Relaxed structures from a DFT study of the Σ5 (001) twist grain boundary in diamond-cubic C

They can include metastable forms and reference structures, such as a clean host or a free molecule. Learned potentials proposed many of the starting structures, and made any amorphous part.

One form of the boundary (C116), relaxed in r2SCAN:
116
Lattice="5.6289 0 0 0 5.6289 0 2.8145 2.8145 21.3063" pbc="T T T"
C 0.848 1.123 0.448
C 3.094 2.25 0.447
C 5.349 3.379 0.447
C 1.966 4.506 0.448
C 4.222 5.629 0.435
C 5.359 0.545 1.319
C 4.222 2.814 1.326
C 3.085 5.084 1.319
C 1.963 1.697 1.357
C 0.851 3.932 1.357
C 2.537 0.585 2.23
C 4.83 1.658 2.188
C 3.614 3.971 2.188
C 5.907 5.044 2.23
C 1.407 2.814 2.295
C 3.727 1.157 3.07
C 4.716 4.472 3.07
C 1.407 5.629 3.115
C 5.919 2.232 3.186
C 2.524 3.397 3.186
C 3.516 2.446 3.946
C 4.927 3.183 3.946
C 4.222 5.629 3.903
C 0.902 1.071 4.078
C 1.912 4.558 4.078
C 3.032 5.232 4.79
C 5.411 6.025 4.79
C 2.203 0.975 5.285
C 6.24 4.654 5.285
C 3.247 2.018 5.368
C 5.197 3.611 5.368
C 4.618 1.19 5.863
C 3.825 4.439 5.863
C 5.292 2.309 6.576
C 3.151 3.319 6.576
C 1.039 4.923 6.707
C 4.222 5.629 6.75
C 1.776 6.334 6.707
C 6.453 1.697 7.467
C 4.222 2.814 7.539
C 1.99 3.932 7.467
C 5.378 5.134 7.584
C 3.065 6.123 7.584
C 3.637 1.685 8.423
C 1.407 2.814 8.359
C 4.807 3.944 8.423
C 2.564 5.021 8.465
C 5.88 6.237 8.465
C 2.525 2.258 9.296
C 5.919 3.371 9.296
C 3.677 4.492 9.335
C 1.407 5.629 9.328
C 4.766 6.766 9.335
C 5.345 2.255 10.205
C 3.099 3.374 10.205
C 6.471 4.501 10.206
C 4.222 5.629 10.218
C 1.972 6.757 10.206
C 6.471 1.687 11.1
C 4.222 2.814 11.088
C 1.972 3.942 11.1
C 5.345 5.07 11.101
C 3.099 6.188 11.101
C 3.677 1.677 11.972
C 7.036 2.814 11.979
C 4.766 3.951 11.972
C 2.525 5.073 12.01
C 5.919 6.185 12.01
C 2.564 2.207 12.842
C 5.88 3.422 12.842
C 3.637 4.499 12.883
C 7.036 5.629 12.948
C 4.807 6.758 12.883
C 5.378 2.32 13.723
C 3.065 3.309 13.723
C 6.453 4.512 13.839
C 4.222 5.629 13.768
C 1.99 6.746 13.839
C 6.668 2.109 14.599
C 4.222 2.814 14.556
C 7.405 3.52 14.599
C 5.292 5.124 14.731
C 3.151 6.134 14.731
C 4.618 4.004 15.443
C 3.825 7.254 15.443
C 3.247 4.833 15.939
C 5.197 6.425 15.939
C 2.203 3.789 16.021
C 6.24 7.468 16.021
C 3.032 2.418 16.516
C 5.411 3.211 16.516
C 6.531 3.885 17.229
C 7.541 7.373 17.229
C 4.222 2.814 17.403
C 3.516 5.26 17.36
C 4.927 5.997 17.36
C 5.919 5.046 18.12
C 2.524 6.212 18.12
C 7.036 2.814 18.192
C 3.727 3.971 18.237
C 4.716 7.287 18.237
C 7.036 5.629 19.012
C 2.537 3.4 19.077
C 4.83 4.473 19.118
C 3.614 6.785 19.118
C 5.907 7.858 19.077
C 7.592 4.511 19.949
C 6.48 6.746 19.949
C 5.359 3.359 19.988
C 4.222 5.629 19.981
C 3.085 7.899 19.988
C 4.222 2.814 20.871
C 6.477 3.938 20.858
C 3.094 5.064 20.859
C 5.349 6.194 20.859
C 7.595 7.32 20.858

One form of the boundary (C126), relaxed in r2SCAN:
126
Lattice="5.6289 0 0 0 5.6289 0 1.6896 1.0086 22.1703" pbc="T T T"
C 5.353 0.57 0.445
C 0.835 3.928 0.432
C 3.109 5.063 0.441
C 1.956 1.687 0.451
C 4.227 2.824 0.454
C 0.827 1.107 1.343
C 3.092 2.253 1.335
C 5.349 3.389 1.35
C 1.967 4.475 1.299
C 4.247 5.663 1.35
C 0.237 2.233 2.241
C 2.522 3.363 2.201
C 4.818 4.567 2.245
C 1.449 5.584 2.184
C 3.638 1.145 2.262
C 3.645 4.06 3.045
C 2.527 0.515 3.105
C 1.373 2.687 3.102
C 4.644 1.82 3.182
C 0.467 5.018 3.165
C 4.14 3.047 3.897
C 0.952 3.803 3.949
C 1.711 1.393 3.974
C 3.087 5.086 4.028
C 0.57 0.429 4.34
C 4.976 1.153 4.507
C 5.333 3.533 4.699
C 2.208 4.117 4.861
C 3.129 2.926 5.097
C 4.008 5.74 5.097
C 2.208 1.734 5.334
C 5.333 2.319 5.495
C 4.976 4.698 5.688
C 0.57 5.422 5.854
C 3.088 0.765 6.167
C 0.952 2.048 6.246
C 1.711 4.458 6.221
C 4.141 2.804 6.298
C 6.096 0.834 7.03
C 4.645 4.032 7.014
C 3.645 1.791 7.149
C 1.373 3.165 7.093
C 2.526 5.335 7.09
C 3.638 4.707 7.932
C 4.818 1.286 7.951
C 2.523 2.488 7.992
C 5.866 3.619 7.957
C 1.448 5.896 8.01
C 5.35 2.463 8.85
C 4.247 5.82 8.843
C 1.968 1.374 8.892
C 3.093 3.598 8.858
C 0.827 4.745 8.855
C 3.111 0.79 9.747
C 4.223 3.032 9.746
C 1.961 4.163 9.74
C 0.839 1.917 9.762
C 5.348 5.283 9.756
C 5.905 0.787 10.647
C 3.666 1.912 10.644
C 1.403 3.041 10.64
C 4.789 4.157 10.641
C 2.534 5.289 10.629
C 4.785 1.349 11.542
C 2.53 2.48 11.529
C 5.915 3.597 11.53
C 3.653 4.725 11.526
C 1.413 5.851 11.524
C 1.971 1.354 12.415
C 5.357 2.475 12.43
C 3.096 3.605 12.424
C 6.479 4.72 12.408
C 4.208 5.847 12.423
C 3.072 0.818 13.327
C 6.492 1.892 13.315
C 4.226 3.04 13.312
C 1.969 4.175 13.321
C 5.351 5.264 13.279
C 5.87 0.742 14.16
C 3.68 1.93 14.238
C 1.452 3.019 14.213
C 4.796 4.15 14.178
C 2.5 5.351 14.22
C 3.673 4.846 15.021
C 4.792 1.302 15.081
C 5.945 3.473 15.077
C 1.223 5.804 15.14
C 2.674 2.606 15.156
C 5.608 2.18 15.949
C 3.178 3.833 15.873
C 6.366 4.589 15.925
C 4.231 5.872 16.003
C 6.749 1.215 16.316
C 2.343 1.94 16.483
C 1.986 4.319 16.675
C 5.11 4.903 16.837
C 3.31 0.898 17.073
C 4.189 3.712 17.073
C 5.11 2.52 17.309
C 1.986 3.105 17.471
C 2.343 5.484 17.663
C 6.749 6.208 17.83
C 4.231 1.552 18.143
C 6.366 2.834 18.221
C 5.607 5.244 18.197
C 3.178 3.59 18.273
C 6.851 1.619 19.006
C 2.674 4.818 18.989
C 3.674 2.577 19.125
C 5.945 3.95 19.068
C 4.792 6.122 19.066
C 2.5 2.071 19.926
C 7.082 4.405 19.93
C 3.681 5.493 19.908
C 5.869 1.054 19.987
C 4.797 3.275 19.97
C 3.072 0.975 20.82
C 1.969 3.248 20.821
C 4.226 4.384 20.835
C 6.492 5.53 20.827
C 5.351 2.163 20.871
C 4.21 1.574 21.729
C 6.484 2.71 21.738
C 3.091 3.813 21.716
C 5.363 4.951 21.719
C 1.965 6.067 21.726

The cleaved cell (C16, net moment 1.1 μB), relaxed in r2SCAN:
16
Lattice="2.2516 1.1258 0 -1.1258 2.2516 0 0 0 27.2401" pbc="T T F"
C 2.249 1.129 7.031
C 1.123 0.566 7.804
C 0.56 1.692 8.732
C 1.686 2.255 9.612
C 2.249 1.129 10.506
C 1.123 0.566 11.395
C 0.56 1.692 12.285
C 1.686 2.255 13.175
C 2.249 1.129 14.065
C 1.123 0.566 14.955
C 0.56 1.692 15.845
C 1.686 2.255 16.734
C 2.249 1.129 17.628
C 1.123 0.566 18.508
C 0.56 1.692 19.437
C 1.686 2.255 20.209
